Relaxed structures: C2/c SrGa4O7(110) on Fm-3m BaO(100)

2 cells of SrGa4O7(110) on 6 of BaO(100), with [1-12] along [01-3]; the film is strained by +2.6% and −1.9% in the plane and +0.0% along its normal. The learned potential PET-MAD placed the film on the substrate, for up to three pairs of terminations. DFT then relaxed up to 6 Å on each side of the interface, with the rest of the substrate held and the rest of the film rigid, and the same atoms of each slab alone.

The interface (42 Ba, 48 Ga, 126 O and 12 Sr atoms), relaxed in r2SCAN+rVV10:
228
Lattice="3.9007 7.8013 0 -7.8013 7.8013 0 0 0 53.76" pbc="T T F"
Ba 0 3.9 6.782
Ba -3.901 7.8 6.782
Ba 0 7.8 6.782
Ba 3.9 7.8 6.782
Ba -3.901 11.701 6.782
Ba -0.001 11.701 6.782
O -1.955 5.843 6.92
O 1.946 5.843 6.92
O -5.856 9.743 6.92
O -1.955 9.743 6.92
O 1.945 9.743 6.92
O -1.955 13.644 6.92
Ba -1.947 1.954 9.511
O -0.007 3.905 9.453
Ba -5.848 5.855 9.511
Ba -1.947 5.855 9.511
Ba 1.953 5.855 9.511
O -3.908 7.806 9.453
O -0.007 7.806 9.453
O 3.893 7.806 9.453
Ba -5.848 9.755 9.511
Ba -1.947 9.755 9.511
O -3.908 11.706 9.453
O -0.007 11.706 9.453
Ba 0 0 12.291
O -1.95 1.95 12.291
Ba -3.901 3.901 12.291
Ba 0 3.901 12.291
O -5.851 5.851 12.291
O -1.95 5.851 12.291
O 1.95 5.851 12.291
Ba -3.901 7.801 12.291
Ba 0 7.801 12.291
O -5.851 9.752 12.291
O -1.95 9.752 12.291
Ba -3.901 11.702 12.291
O 0 0 15.05
Ba -1.95 1.95 15.05
O -3.901 3.901 15.05
O 0 3.901 15.05
Ba -5.851 5.851 15.05
Ba -1.95 5.851 15.05
Ba 1.95 5.851 15.05
O -3.901 7.801 15.05
O 0 7.801 15.05
Ba -5.851 9.752 15.05
Ba -1.95 9.752 15.05
O -3.901 11.702 15.05
Ba 0 0 17.808
O -1.95 1.95 17.808
Ba -3.901 3.901 17.808
Ba 0 3.901 17.808
O -5.851 5.851 17.808
O -1.95 5.851 17.808
O 1.95 5.851 17.808
Ba -3.901 7.801 17.808
Ba 0 7.801 17.808
O -5.851 9.752 17.808
O -1.95 9.752 17.808
Ba -3.901 11.702 17.808
Ba -1.953 2.024 20.506
Ba 1.978 5.742 20.493
Ba -1.996 5.841 20.539
O -0.038 7.836 20.481
O -0.064 11.719 20.548
O 0.024 3.915 20.608
O -7.747 7.803 20.589
Ba -5.864 9.737 20.638
Ba -1.934 9.787 20.57
O -3.871 11.626 20.604
Ba -1.924 13.614 20.703
O -3.926 7.897 20.768
O -1.912 2.06 23.006
O 1.94 5.74 23.067
O -1.888 6.002 23.091
Ba 0.156 7.715 23.071
Ba 3.686 7.709 23.234
Ba -0.151 3.979 23.434
Ba -3.807 7.642 23.547
O -1.949 13.642 23.459
Ba -3.916 11.791 23.636
Ba -3.652 3.955 23.73
O -6.21 9.812 23.76
O -1.606 9.728 23.952
Ga -6.45 9.354 25.512
O 0.586 8.31 25.641
Ga -1.033 9.271 25.625
O -5.029 8.248 25.813
O -0.093 0.391 25.916
O -2.195 4.468 25.918
O -4.062 12.301 26.052
O -2.142 7.994 26.344
Sr -2.488 14.006 26.621
Sr -0.618 6.175 26.726
Ga 2.116 8.324 26.686
O 1.314 2.872 26.827
O -0.704 10.67 26.823
Ga -3.756 8.303 27.122
Ga -2.836 3.523 27.292
Ga -4.784 11.394 27.389
O -1.627 2.104 27.673
O 1.645 6.866 27.696
O -3.598 9.981 27.881
O -4.431 6.918 28.055
Ga 0.044 2.802 28.218
Ga -1.879 10.67 28.3
O -0.325 4.563 28.505
O -2.233 12.43 28.534
O -3.221 4.145 28.982
O -5.198 12.033 29.046
Ga 2.209 5.996 29.163
Ga -3.671 5.872 29.285
O 0.72 1.893 29.622
O -1.204 9.663 29.637
O -1.966 6.655 29.663
O -3.899 14.509 29.658
Ga -0.711 5.312 30.104
Ga -2.679 13.152 30.126
Ga 0.035 0.525 30.587
O 0.954 6.061 30.572
Ga -1.917 8.294 30.585
O -4.873 5.923 30.73
Sr -5.205 10.559 31.078
Sr 0.646 10.559 31.078
O -3.598 8.618 31.265
O 2.253 8.618 31.265
O -1.392 4.363 31.458
O -3.343 12.164 31.458
Ga -4.833 7.374 31.891
Ga 1.018 7.374 31.891
O -6.518 8.116 31.96
O -0.667 8.116 31.96
O 1.017 3.22 33.008
O -0.933 11.021 33.008
Ga -0.668 3.962 33.077
Ga -2.618 11.763 33.077
O -4.108 6.973 33.511
O 1.743 6.973 33.511
O -1.903 2.718 33.704
O -3.854 10.519 33.704
Sr -0.295 0.777 33.89
Sr -2.246 8.578 33.89
O -0.581 5.326 34.358
Ga -5.533 10.836 34.38
Ga 0.318 10.836 34.38
O -2.532 13.127 34.358
Ga -4.746 6.012 34.895
Ga 1.105 6.012 34.895
O -3.495 4.662 35.293
O -6.244 9.447 35.308
O -0.393 9.447 35.308
O -5.446 12.463 35.293
Ga -1.814 5.389 35.782
Ga -3.764 13.191 35.782
O -2.242 7.153 35.96
O -4.193 14.954 35.96
O -5.154 6.744 36.515
O 0.697 6.744 36.515
Ga -5.582 8.508 36.693
Ga 0.269 8.508 36.693
O -1.152 4.45 37.168
O -3.901 9.235 37.181
O 1.95 9.235 37.181
O -3.103 12.252 37.168
Ga -2.65 7.885 37.58
Ga 3.201 7.885 37.58
Ga -1.863 3.061 38.095
O -6.815 8.57 38.117
O -0.964 8.57 38.117
Ga -3.813 10.862 38.095
Sr -5.151 5.319 38.585
Sr 0.7 5.319 38.585
O -5.493 11.179 38.772
O 0.358 11.179 38.772
O -3.288 6.924 38.965
O 2.563 6.924 38.965
Ga -6.729 9.935 39.398
Ga -0.877 9.935 39.398
O -0.612 2.876 39.467
O -2.562 10.677 39.467
O -0.878 5.781 40.514
O -2.829 13.582 40.514
Ga -2.563 6.523 40.584
Ga -4.514 14.324 40.584
O -6.004 9.534 41.017
O -0.153 9.534 41.017
O -3.799 5.279 41.21
O 2.052 5.279 41.21
Sr -2.191 3.338 41.397
Sr -4.141 11.139 41.397
Ga -5.479 5.596 41.887
Ga 0.373 5.596 41.887
O -2.477 7.887 41.865
O 3.374 7.887 41.865
Ga -6.643 8.558 42.386
Ga -0.792 8.558 42.386
O -0.338 4.229 42.832
O -5.387 7.227 42.774
O 0.464 7.227 42.774
O -2.288 12.031 42.832
Ga -3.717 7.967 43.294
Ga 2.134 7.967 43.294
O -4.164 9.725 43.459
O 1.687 9.725 43.459
O 0.715 1.502 43.983
O -1.235 9.303 43.983
Ga 0.355 3.263 44.172
Ga -1.595 11.065 44.172
O -3.06 6.994 44.657
O 2.791 6.995 44.657
O -3.877 3.99 44.818
O 1.974 3.99 44.818
Ga -4.648 10.284 45.148
Ga 1.203 10.284 45.148
O -0.921 3.264 45.598
O -2.871 11.066 45.598
Ga -3.823 5.68 45.659
Ga 2.028 5.68 45.659
Sr -7.119 8.064 46.143
Sr -1.268 8.064 46.143
O -5.528 6.007 46.248
O 0.323 6.007 46.248
Ga -1.009 4.852 46.423
O -5.174 9.241 46.437
O 0.677 9.241 46.437
Ga -2.959 12.653 46.423
O -2.494 5.633 46.955
O -4.444 13.434 46.955

The strained slab of C2/c SrGa4O7(110) alone (48 Ga, 84 O and 12 Sr atoms), relaxed in r2SCAN+rVV10:
144
Lattice="3.9007 7.8013 0 -7.8013 7.8013 0 0 0 34.56" pbc="T T F"
O -4.894 8.246 6.574
O 0.957 8.246 6.574
O -2.212 4.631 7.084
Ga -6.373 9.016 7.13
Ga -0.522 9.016 7.13
O -4.161 12.432 7.084
O -7.71 7.867 7.275
O -1.859 7.867 7.275
Sr -0.27 5.816 7.378
Sr -2.22 13.617 7.378
O 1.336 2.813 7.925
Ga -3.563 8.196 7.87
Ga 2.288 8.196 7.87
O -0.615 10.615 7.925
Ga -2.74 3.595 8.377
Ga -4.69 11.396 8.377
O -1.557 2.091 8.701
O -3.507 9.892 8.702
O -4.33 6.888 8.875
O 1.521 6.888 8.875
Ga 0.061 2.82 9.351
Ga -1.889 10.621 9.351
O -0.294 4.582 9.537
O -2.245 12.383 9.537
O -3.223 4.152 10.062
O -5.173 11.953 10.062
Ga -3.665 5.912 10.232
Ga 2.186 5.912 10.232
O 0.746 1.84 10.683
O -1.996 6.652 10.74
O -1.204 9.641 10.683
O -3.946 14.453 10.74
Ga -0.735 5.328 11.137
Ga -2.685 13.129 11.137
Ga 0.035 0.474 11.641
Ga -1.915 8.276 11.641
O -4.898 5.997 11.661
O 0.953 5.997 11.661
Sr -5.198 10.547 12.119
Sr 0.653 10.547 12.119
O -3.59 8.605 12.306
O 2.261 8.605 12.306
O -1.384 4.35 12.498
O -3.335 12.152 12.498
Ga -4.825 7.361 12.932
Ga 1.026 7.361 12.932
O -6.51 8.103 13.001
O -0.659 8.103 13.001
O 1.025 3.207 14.049
O -0.925 11.008 14.049
Ga -0.66 3.949 14.118
Ga -2.61 11.75 14.118
O -4.1 6.96 14.551
O 1.751 6.96 14.551
O -1.896 2.705 14.744
O -3.846 10.506 14.744
Sr -0.288 0.764 14.931
Sr -2.238 8.566 14.931
O -0.574 5.313 15.399
Ga -5.526 10.824 15.421
Ga 0.326 10.824 15.421
O -2.524 13.115 15.399
Ga -4.738 6 15.936
Ga 1.113 6 15.936
O -3.488 4.65 16.334
O -6.236 9.434 16.349
O -0.385 9.434 16.349
O -5.438 12.451 16.334
Ga -1.806 5.377 16.823
Ga -3.757 13.178 16.823
O -2.235 7.14 17.001
O -4.185 14.942 17.001
O -5.146 6.731 17.556
O 0.705 6.731 17.556
Ga -5.575 8.495 17.734
Ga 0.276 8.495 17.734
O -1.145 4.438 18.209
O -3.893 9.222 18.222
O 1.958 9.222 18.222
O -3.095 12.239 18.209
Ga -2.643 7.872 18.62
Ga 3.208 7.872 18.62
Ga -1.855 3.048 19.136
Ga -3.806 10.849 19.136
O -6.807 8.558 19.158
O -0.956 8.558 19.158
Sr -5.143 5.306 19.626
Sr 0.708 5.307 19.626
O -5.485 11.166 19.812
O 0.366 11.167 19.812
O -3.28 6.911 20.005
O 2.571 6.911 20.005
Ga -6.721 9.922 20.439
Ga -0.87 9.922 20.439
O -0.605 2.863 20.508
O -2.555 10.664 20.508
O -0.871 5.768 21.555
Ga -2.556 6.51 21.625
O -2.821 13.569 21.555
Ga -4.506 14.311 21.625
O -5.996 9.521 22.058
O -0.145 9.521 22.058
O -3.791 5.266 22.251
O 2.06 5.266 22.251
Sr -2.183 3.325 22.438
Sr -4.134 11.127 22.438
Ga -5.471 5.583 22.928
Ga 0.38 5.583 22.928
O -2.469 7.874 22.905
O 3.382 7.874 22.905
Ga -6.635 8.545 23.427
Ga -0.784 8.545 23.427
O -5.379 7.214 23.815
O 0.472 7.214 23.815
O -0.331 4.217 23.873
O -2.281 12.018 23.873
Ga -3.71 7.954 24.335
Ga 2.141 7.954 24.335
O -4.157 9.712 24.499
O 1.694 9.712 24.499
O 0.723 1.49 25.023
O -1.227 9.291 25.023
Ga 0.363 3.251 25.213
Ga -1.587 11.052 25.213
O -3.053 6.982 25.698
O 2.798 6.982 25.698
O -3.87 3.977 25.858
O 1.981 3.977 25.858
Ga -4.641 10.272 26.188
Ga 1.21 10.272 26.188
O -0.913 3.252 26.639
O -2.863 11.053 26.639
Ga -3.815 5.667 26.7
Ga 2.036 5.667 26.7
Sr -7.111 8.051 27.184
Sr -1.26 8.051 27.184
O -5.52 5.994 27.288
O 0.331 5.994 27.288
Ga -1.001 4.839 27.464
O -5.167 9.229 27.477
O 0.684 9.229 27.477
Ga -2.951 12.64 27.464
O -2.486 5.62 27.996
O -4.436 13.422 27.996
